Relaxed structures from a DFT study of these cases, among others:
- a bilayer of MoSSe (S-Mo-Se from the bottom) on MoSe2 in AbA BaB stacking; sites lettered from the bottom, anions in capitals, strained to a common lattice
- a bilayer of MoSSe (S-Mo-Se from the bottom) on MoSe2 in AbA CbC stacking; sites lettered from the bottom, anions in capitals, strained to a common lattice
- a bilayer of MoSSe (S-Mo-Se from the bottom) on MoSe2 midway between AbA BaB and AbA CbC stacking; sites lettered from the bottom, anions in capitals, strained to a common lattice
- a bilayer of MoSSe (S-Mo-Se from the bottom) on MoSe2 in AbA AcA stacking; sites lettered from the bottom, anions in capitals, strained to a common lattice
- a bilayer of MoSSe (S-Mo-Se from the bottom) on MoSe2 sliding from AbA BaB to AbA CbC stacking; sites lettered from the bottom, anions in capitals, strained to a common lattice
- a bilayer of MoSSe (S-Mo-Se from the bottom) on MoSe2 with its upper layer shifted 1/6 of the cell's long diagonal from AbA AcA stacking; sites lettered from the bottom, anions in capitals, strained to a common lattice
- a bilayer of MoSSe (S-Mo-Se from the bottom) on MoSe2 with its upper layer shifted 5/12 of the cell's long diagonal from AbA AcA stacking; sites lettered from the bottom, anions in capitals, strained to a common lattice
- a bilayer of MoSSe (S-Mo-Se from the bottom) on MoSe2 with its upper layer shifted 7/12 of the cell's long diagonal from AbA AcA stacking; sites lettered from the bottom, anions in capitals, strained to a common lattice

They can include metastable forms, forms that only their symmetry keeps from distorting, and reference structures, such as a clean host or a free molecule. Many lattices were held, and may come from another functional.

A free-standing sheet (2 Mo, 1 S and 3 Se atoms), relaxed in r2SCAN+rVV10:
6
Lattice="2.8296 -1.6337 0 2.8296 1.6337 0 0 0 24" pbc="T T F"
Se 0 0 6.856
Mo 1.886 0 8.528
Se 0 0 10.202
S 0 0 13.945
Mo 3.773 0 15.461
Se 0 0 17.144

A free-standing sheet (2 Mo, 1 S and 3 Se atoms), relaxed in r2SCAN+rVV10 with the layers' lateral shift held:
6
Lattice="2.8296 -1.6337 0 2.8296 1.6337 0 0 0 24" pbc="T T F"
Se 0.003 0 6.973
Mo 1.886 0 8.646
Se 5.656 0 10.32
S 0.946 0 13.827
Mo 4.716 0 15.343
Se 0.94 0 17.026

A free-standing sheet (2 Mo, 1 S and 3 Se atoms), relaxed in r2SCAN+rVV10:
6
Lattice="2.8296 -1.6337 0 2.8296 1.6337 0 0 0 24" pbc="T T F"
Se 0 0 7.136
Mo 1.886 0 8.809
Se 0 0 10.483
S 1.886 0 13.664
Mo 0 0 15.18
Se 1.886 0 16.863

A free-standing sheet (2 Mo, 1 S and 3 Se atoms), relaxed in r2SCAN+rVV10 with the layers' lateral shift held:
6
Lattice="2.8296 -1.6337 0 2.8296 1.6337 0 0 0 24" pbc="T T F"
Se 5.658 0 7.112
Mo 1.887 0 8.785
Se 0.001 0 10.459
S 2.357 0 13.688
Mo 0.471 0 15.204
Se 2.359 0 16.887

A free-standing sheet (2 Mo, 1 S and 3 Se atoms), relaxed in r2SCAN+rVV10 with the layers' lateral shift held:
6
Lattice="2.8296 -1.6337 0 2.8296 1.6337 0 0 0 24" pbc="T T F"
Se 5.658 0 7.082
Mo 1.887 0 8.755
Se 0 0 10.428
S 2.829 0 13.719
Mo 0.943 0 15.234
Se 2.83 0 16.918

A free-standing sheet (2 Mo, 1 S and 3 Se atoms), relaxed in r2SCAN+rVV10 with the layers' lateral shift held:
6
Lattice="2.8296 -1.6337 0 2.8296 1.6337 0 0 0 24" pbc="T T F"
Se 0.001 0 7.099
Mo 1.887 0 8.772
Se 5.658 0 10.445
S 3.302 0 13.702
Mo 1.414 0 15.217
Se 3.301 0 16.901

A free-standing sheet (2 Mo, 1 S and 3 Se atoms), relaxed in r2SCAN+rVV10:
6
Lattice="2.8296 -1.6337 0 2.8296 1.6337 0 0 0 24" pbc="T T F"
Se 0 0 7.119
Mo 1.886 0 8.792
Se 0 0 10.465
S 3.773 0 13.682
Mo 1.886 0 15.197
Se 3.773 0 16.881

A free-standing sheet (2 Mo, 1 S and 3 Se atoms), relaxed in r2SCAN+rVV10 with the layers' lateral shift held:
6
Lattice="2.8296 -1.6337 0 2.8296 1.6337 0 0 0 24" pbc="T T F"
Se 5.657 0 6.965
Mo 1.886 0 8.638
Se 0.002 0 10.312
S 4.714 0 13.835
Mo 2.83 0 15.351
Se 4.718 0 17.034

A free-standing sheet (2 Mo, 1 S and 3 Se atoms), relaxed in rev-vdW-DF2:
6
Lattice="2.8226 -1.6296 0 2.8226 1.6296 0 0 0 24" pbc="T T F"
Se 0 0 6.863
Mo 1.882 0 8.553
Se 0 0 10.246
S 0 0 13.908
Mo 3.763 0 15.436
Se 0 0 17.137

A free-standing sheet (2 Mo, 1 S and 3 Se atoms), relaxed in rev-vdW-DF2 with the layers' lateral shift held:
6
Lattice="2.8226 -1.6296 0 2.8226 1.6296 0 0 0 24" pbc="T T F"
Se 0.003 0 6.98
Mo 1.882 0 8.67
Se 5.642 0 10.363
S 0.944 0 13.791
Mo 4.704 0 15.319
Se 0.938 0 17.02

A free-standing sheet (2 Mo, 1 S and 3 Se atoms), relaxed in rev-vdW-DF2:
6
Lattice="2.8226 -1.6296 0 2.8226 1.6296 0 0 0 24" pbc="T T F"
Se 0 0 7.148
Mo 1.882 0 8.838
Se 0 0 10.531
S 1.882 0 13.622
Mo 0 0 15.151
Se 1.882 0 16.852

A free-standing sheet (2 Mo, 1 S and 3 Se atoms), relaxed in rev-vdW-DF2 with the layers' lateral shift held:
6
Lattice="2.8226 -1.6296 0 2.8226 1.6296 0 0 0 24" pbc="T T F"
Se 5.643 0 7.119
Mo 1.882 0 8.809
Se 0.001 0 10.502
S 2.351 0 13.651
Mo 0.47 0 15.18
Se 2.354 0 16.881

A free-standing sheet (2 Mo, 1 S and 3 Se atoms), relaxed in rev-vdW-DF2 with the layers' lateral shift held:
6
Lattice="2.8226 -1.6296 0 2.8226 1.6296 0 0 0 24" pbc="T T F"
Se 5.644 0 7.09
Mo 1.882 0 8.781
Se 0 0 10.473
S 2.822 0 13.68
Mo 0.94 0 15.208
Se 2.824 0 16.91

A free-standing sheet (2 Mo, 1 S and 3 Se atoms), relaxed in rev-vdW-DF2 with the layers' lateral shift held:
6
Lattice="2.8226 -1.6296 0 2.8226 1.6296 0 0 0 24" pbc="T T F"
Se 0.001 0 7.105
Mo 1.882 0 8.796
Se 5.644 0 10.487
S 3.294 0 13.666
Mo 1.411 0 15.194
Se 3.293 0 16.896

A free-standing sheet (2 Mo, 1 S and 3 Se atoms), relaxed in rev-vdW-DF2:
6
Lattice="2.8226 -1.6296 0 2.8226 1.6296 0 0 0 24" pbc="T T F"
Se 0 0 7.131
Mo 1.882 0 8.822
Se 0 0 10.513
S 3.763 0 13.64
Mo 1.882 0 15.167
Se 3.763 0 16.869

A free-standing sheet (2 Mo, 1 S and 3 Se atoms), relaxed in rev-vdW-DF2 with the layers' lateral shift held:
6
Lattice="2.8226 -1.6296 0 2.8226 1.6296 0 0 0 24" pbc="T T F"
Se 5.643 0 6.97
Mo 1.882 0 8.66
Se 0.002 0 10.353
S 4.702 0 13.801
Mo 2.823 0 15.329
Se 4.706 0 17.03

A free-standing sheet (2 Mo, 1 S and 3 Se atoms), relaxed in optB86b-vdW:
6
Lattice="2.8204 -1.6283 0 2.8204 1.6283 0 0 0 24" pbc="T T F"
Se 0 0 6.858
Mo 1.88 0 8.549
Se 0 0 10.243
S 0 0 13.912
Mo 3.76 0 15.44
Se 0 0 17.142

A free-standing sheet (2 Mo, 1 S and 3 Se atoms), relaxed in optB86b-vdW with the layers' lateral shift held:
6
Lattice="2.8204 -1.6283 0 2.8204 1.6283 0 0 0 24" pbc="T T F"
Se 0.003 0 6.973
Mo 1.88 0 8.664
Se 5.638 0 10.357
S 0.943 0 13.797
Mo 4.701 0 15.325
Se 0.937 0 17.027

A free-standing sheet (2 Mo, 1 S and 3 Se atoms), relaxed in optB86b-vdW:
6
Lattice="2.8204 -1.6283 0 2.8204 1.6283 0 0 0 24" pbc="T T F"
Se 0 0 7.14
Mo 1.88 0 8.831
Se 0 0 10.524
S 1.88 0 13.629
Mo 0 0 15.159
Se 1.88 0 16.86

A free-standing sheet (2 Mo, 1 S and 3 Se atoms), relaxed in optB86b-vdW with the layers' lateral shift held:
6
Lattice="2.8204 -1.6283 0 2.8204 1.6283 0 0 0 24" pbc="T T F"
Se 5.639 0 7.112
Mo 1.881 0 8.803
Se 0.001 0 10.496
S 2.349 0 13.657
Mo 0.47 0 15.186
Se 2.352 0 16.888

A free-standing sheet (2 Mo, 1 S and 3 Se atoms), relaxed in optB86b-vdW with the layers' lateral shift held:
6
Lattice="2.8204 -1.6283 0 2.8204 1.6283 0 0 0 24" pbc="T T F"
Se 5.64 0 7.082
Mo 1.881 0 8.773
Se 0 0 10.466
S 2.82 0 13.687
Mo 0.94 0 15.216
Se 2.821 0 16.918

A free-standing sheet (2 Mo, 1 S and 3 Se atoms), relaxed in optB86b-vdW with the layers' lateral shift held:
6
Lattice="2.8204 -1.6283 0 2.8204 1.6283 0 0 0 24" pbc="T T F"
Se 0.001 0 7.095
Mo 1.881 0 8.787
Se 5.64 0 10.479
S 3.291 0 13.675
Mo 1.41 0 15.203
Se 3.29 0 16.905

A free-standing sheet (2 Mo, 1 S and 3 Se atoms), relaxed in optB86b-vdW:
6
Lattice="2.8204 -1.6283 0 2.8204 1.6283 0 0 0 24" pbc="T T F"
Se 0 0 7.122
Mo 1.88 0 8.814
Se 0 0 10.505
S 3.76 0 13.648
Mo 1.88 0 15.176
Se 3.76 0 16.878

A free-standing sheet (2 Mo, 1 S and 3 Se atoms), relaxed in optB86b-vdW with the layers' lateral shift held:
6
Lattice="2.8204 -1.6283 0 2.8204 1.6283 0 0 0 24" pbc="T T F"
Se 5.639 0 6.963
Mo 1.88 0 8.655
Se 0.002 0 10.348
S 4.698 0 13.806
Mo 2.82 0 15.335
Se 4.703 0 17.037

A free-standing sheet (2 Mo, 1 S and 3 Se atoms), relaxed in LDA:
6
Lattice="2.7812 -1.6057 0 2.7812 1.6057 0 0 0 24" pbc="T T F"
Se 0 0 6.896
Mo 1.854 0 8.571
Se 0 0 10.246
S 0 0 13.905
Mo 3.708 0 15.418
Se 0 0 17.104

A free-standing sheet (2 Mo, 1 S and 3 Se atoms), relaxed in LDA with the layers' lateral shift held:
6
Lattice="2.7812 -1.6057 0 2.7812 1.6057 0 0 0 24" pbc="T T F"
Se 0.002 0 7.034
Mo 1.854 0 8.708
Se 5.56 0 10.385
S 0.929 0 13.767
Mo 4.636 0 15.28
Se 0.925 0 16.966

A free-standing sheet (2 Mo, 1 S and 3 Se atoms), relaxed in LDA:
6
Lattice="2.7812 -1.6057 0 2.7812 1.6057 0 0 0 24" pbc="T T F"
Se 0 0 7.237
Mo 1.854 0 8.91
Se 0 0 10.588
S 1.854 0 13.563
Mo 0 0 15.079
Se 1.854 0 16.763

A free-standing sheet (2 Mo, 1 S and 3 Se atoms), relaxed in LDA with the layers' lateral shift held:
6
Lattice="2.7812 -1.6057 0 2.7812 1.6057 0 0 0 24" pbc="T T F"
Se 5.56 0 7.203
Mo 1.855 0 8.877
Se 0.001 0 10.554
S 2.316 0 13.597
Mo 0.463 0 15.112
Se 2.32 0 16.797

A free-standing sheet (2 Mo, 1 S and 3 Se atoms), relaxed in LDA with the layers' lateral shift held:
6
Lattice="2.7812 -1.6057 0 2.7812 1.6057 0 0 0 24" pbc="T T F"
Se 5.561 0 7.165
Mo 1.855 0 8.839
Se 0.001 0 10.515
S 2.78 0 13.636
Mo 0.927 0 15.15
Se 2.782 0 16.835

A free-standing sheet (2 Mo, 1 S and 3 Se atoms), relaxed in LDA with the layers' lateral shift held:
6
Lattice="2.7812 -1.6057 0 2.7812 1.6057 0 0 0 24" pbc="T T F"
Se 0 0 7.175
Mo 1.854 0 8.85
Se -0.001 0 10.526
S 3.245 0 13.626
Mo 1.39 0 15.139
Se 3.245 0 16.825

A free-standing sheet (2 Mo, 1 S and 3 Se atoms), relaxed in LDA:
6
Lattice="2.7812 -1.6057 0 2.7812 1.6057 0 0 0 24" pbc="T T F"
Se 0 0 7.211
Mo 1.854 0 8.886
Se 0 0 10.561
S 3.708 0 13.59
Mo 1.854 0 15.103
Se 3.708 0 16.789

A free-standing sheet (2 Mo, 1 S and 3 Se atoms), relaxed in LDA with the layers' lateral shift held:
6
Lattice="2.7812 -1.6057 0 2.7812 1.6057 0 0 0 24" pbc="T T F"
Se 5.561 0 7.015
Mo 1.854 0 8.689
Se 0.001 0 10.365
S 4.634 0 13.786
Mo 2.781 0 15.299
Se 4.637 0 16.985

A free-standing sheet (2 Mo, 1 S and 3 Se atoms), relaxed in r2SCAN+rVV10 with the layers' lateral shift held:
6
Lattice="2.8296 -1.6337 0 2.8296 1.6337 0 0 0 24" pbc="T T F"
Se 2.829 1.63 7.036
Mo 1.887 0 8.709
Se 2.83 -1.63 10.383
S 2.829 0.405 13.765
Mo 0.943 0.409 15.281
Se 2.83 0.412 16.964
